Relaxed crystal structures

Ba2NiAs2 (P63/mmc), relaxed in r2SCAN:
{"group": "P6_3/mmc", "cell": {"a": 4.229, "c": 18.44}, "sites": [["Ba", "4f", "1/3", "2/3", 0.6157], ["Ni", "2c", "1/3", "2/3", 0.25], ["As", "2a", 0, 0, 0], ["As", "2b", 0, 0, 0.25]]}

Ba2NiAs2 (C2/m), relaxed in r2SCAN:
{"group": "C2/m", "cell": {"a": 15.023, "b": 6.371, "c": 6.848, "beta": 116.4}, "sites": [["Ba", "4i", 0.1367, 0, 0.4408], ["Ba", "4i", 0.3566, 0, 0.1678], ["Ni", "4g", 0, 0.2738, 0], ["As", "4i", 0.0974, 0, 0.9195], ["As", "4i", 0.3961, 0, 0.7023]]}

Ba2NiAs2 (Cmcm), relaxed in r2SCAN:
{"group": "Cmcm", "cell": {"a": 4.783, "b": 25.671, "c": 4.429}, "sites": [["Ba", "4c", 0, 0.432, 0.25], ["Ba", "4c", 0, 0.6997, 0.25], ["Ni", "4c", 0, 0.121, 0.25], ["As", "4c", 0, 0.0318, 0.25], ["As", "4c", 0, 0.8373, 0.25]]}

Ba2NiAs2 (C2/m), relaxed in r2SCAN:
{"group": "C2/m", "cell": {"a": 12.267, "b": 4.323, "c": 12.026, "beta": 121.52}, "sites": [["Ba", "4i", 0.9915, 0, 0.3534], ["Ba", "4i", 0.163, 0, 0.1038], ["Ni", "4i", 0.3, 0, 0.6301], ["As", "4i", 0.2979, 0, 0.4258], ["As", "4i", 0.4917, 0, 0.16]]}

Ca2NiAs2 (C2/m), no spin, relaxed in r2SCAN:
{"group": "C2/m", "cell": {"a": 10.846, "b": 4.101, "c": 10.827, "beta": 119.84}, "sites": [["Ca", "4i", 0.9965, 0, 0.3448], ["Ca", "4i", 0.1692, 0, 0.1069], ["Ni", "4i", 0.2971, 0, 0.641], ["As", "4i", 0.3204, 0, 0.4263], ["As", "4i", 0.4736, 0, 0.1445]]}

Ba2NiAs2 (Pbam), relaxed in r2SCAN:
{"group": "Pbam", "cell": {"a": 7.635, "b": 17.019, "c": 4.631}, "sites": [["Ba", "4h", 0.785, 0.0717, 0.5], ["Ba", "4h", 0.3009, 0.18, 0.5], ["Ni", "4g", 0.957, 0.1898, 0], ["As", "4g", 0.0945, 0.0648, 0], ["As", "4g", 0.6397, 0.1996, 0]]}

Ba2NiAs2 (Immm), relaxed in r2SCAN:
{"group": "Immm", "cell": {"a": 3.899, "b": 7.094, "c": 9.538}, "sites": [["Ba", "4j", 0.5, 0, 0.3132], ["Ni", "2a", 0, 0, 0], ["As", "4h", 0, 0.7037, 0.5]]}

Ba2NiAs2 (Cmce), relaxed in r2SCAN:
{"group": "Cmce", "cell": {"a": 9.168, "b": 16.971, "c": 7.656}, "sites": [["Ba", "8e", 0.25, 0.9341, 0.25], ["Ba", "8e", 0.25, 0.1853, 0.25], ["Ni", "8f", 0, 0.1905, 0.9192], ["As", "8f", 0, 0.0662, 0.0766], ["As", "8f", 0, 0.1927, 0.5972]]}

Ba2NiAs2 (Ccce), relaxed in r2SCAN:
{"group": "Ccce", "origin": 2, "cell": {"a": 8.455, "b": 63.572, "c": 8.444}, "sites": [["Ba", "4a", 0, 0.25, 0.25], ["Ba", "4b", 0, 0.25, 0.75], ["Ba", "8f", 0, 0.0648, 0.25], ["Ba", "16i", 0.161, 0.0284, 0.5849], ["Ba", "16i", 0.1752, 0.1025, 0.575], ["Ba", "16i", 0.2482, 0.1632, 0.9984], ["Ni", "16i", 0.0006, 0.205, 0.5181], ["Ni", "16i", 0.2318, 0.205, 0.7497], ["As", "8f", 0, 0.0137, 0.25], ["As", "8f", 0, 0.1257, 0.25], ["As", "8f", 0, 0.1923, 0.25], ["As", "8f", 0, 0.6841, 0.25], ["As", "16i", 0.1253, 0.0682, 0.8752], ["As", "16i", 0.2494, 0.2211, 0.9997]]}

Ba2NiAs2 (C2/c), relaxed in r2SCAN:
{"group": "C2/c", "cell": {"a": 8.461, "b": 63.563, "c": 8.45, "beta": 91.8}, "sites": [["Ba", "4e", 0, 0.25, 0.25], ["Ba", "4e", 0, 0.75, 0.25], ["Ba", "4e", 0, 0.0648, 0.25], ["Ba", "4e", 0, 0.4353, 0.25], ["Ba", "8f", 0.1629, 0.028, 0.5831], ["Ba", "8f", 0.6586, 0.0288, 0.4129], ["Ba", "8f", 0.1762, 0.1038, 0.5739], ["Ba", "8f", 0.6725, 0.1011, 0.4223], ["Ba", "8f", 0.2484, 0.1628, 0.9987], ["Ba", "8f", 0.7477, 0.1635, 0.0021], ["Ni", "8f", -0.0011, 0.205, 0.5173], ["Ni", "8f", 0.5024, 0.205, 0.4824], ["Ni", "8f", 0.2327, 0.205, 0.7514], ["Ni", "8f", 0.7323, 0.205, 0.252], ["As", "4e", 0, 0.0138, 0.25], ["As", "4e", 0, 0.4867, 0.25], ["As", "4e", 0, 0.1258, 0.25], ["As", "4e", 0, 0.3743, 0.25], ["As", "4e", 0, 0.1922, 0.25], ["As", "4e", 0, 0.3078, 0.25], ["As", "4e", 0, 0.6842, 0.25], ["As", "4e", 0, 0.8158, 0.25], ["As", "8f", 0.1074, 0.0682, 0.8573], ["As", "8f", 0.6433, 0.0684, 0.1065], ["As", "8f", 0.2494, 0.2215, 0.9997], ["As", "8f", 0.7494, 0.2208, 0.0002]]}

Ba2NiAs2 (P21/c), relaxed in r2SCAN:
{"group": "P2_1/c", "cell": {"a": 6.953, "b": 6.631, "c": 13.307, "beta": 105.54}, "sites": [["Ba", "4e", 0.0271, 0.171, 0.1456], ["Ba", "4e", 0.392, 0.606, 0.113], ["Ni", "4e", 0.348, 0.1084, 0.9659], ["As", "4e", 0.0929, 0.1724, 0.4063], ["As", "4e", 0.4693, 0.6121, 0.3664]]}
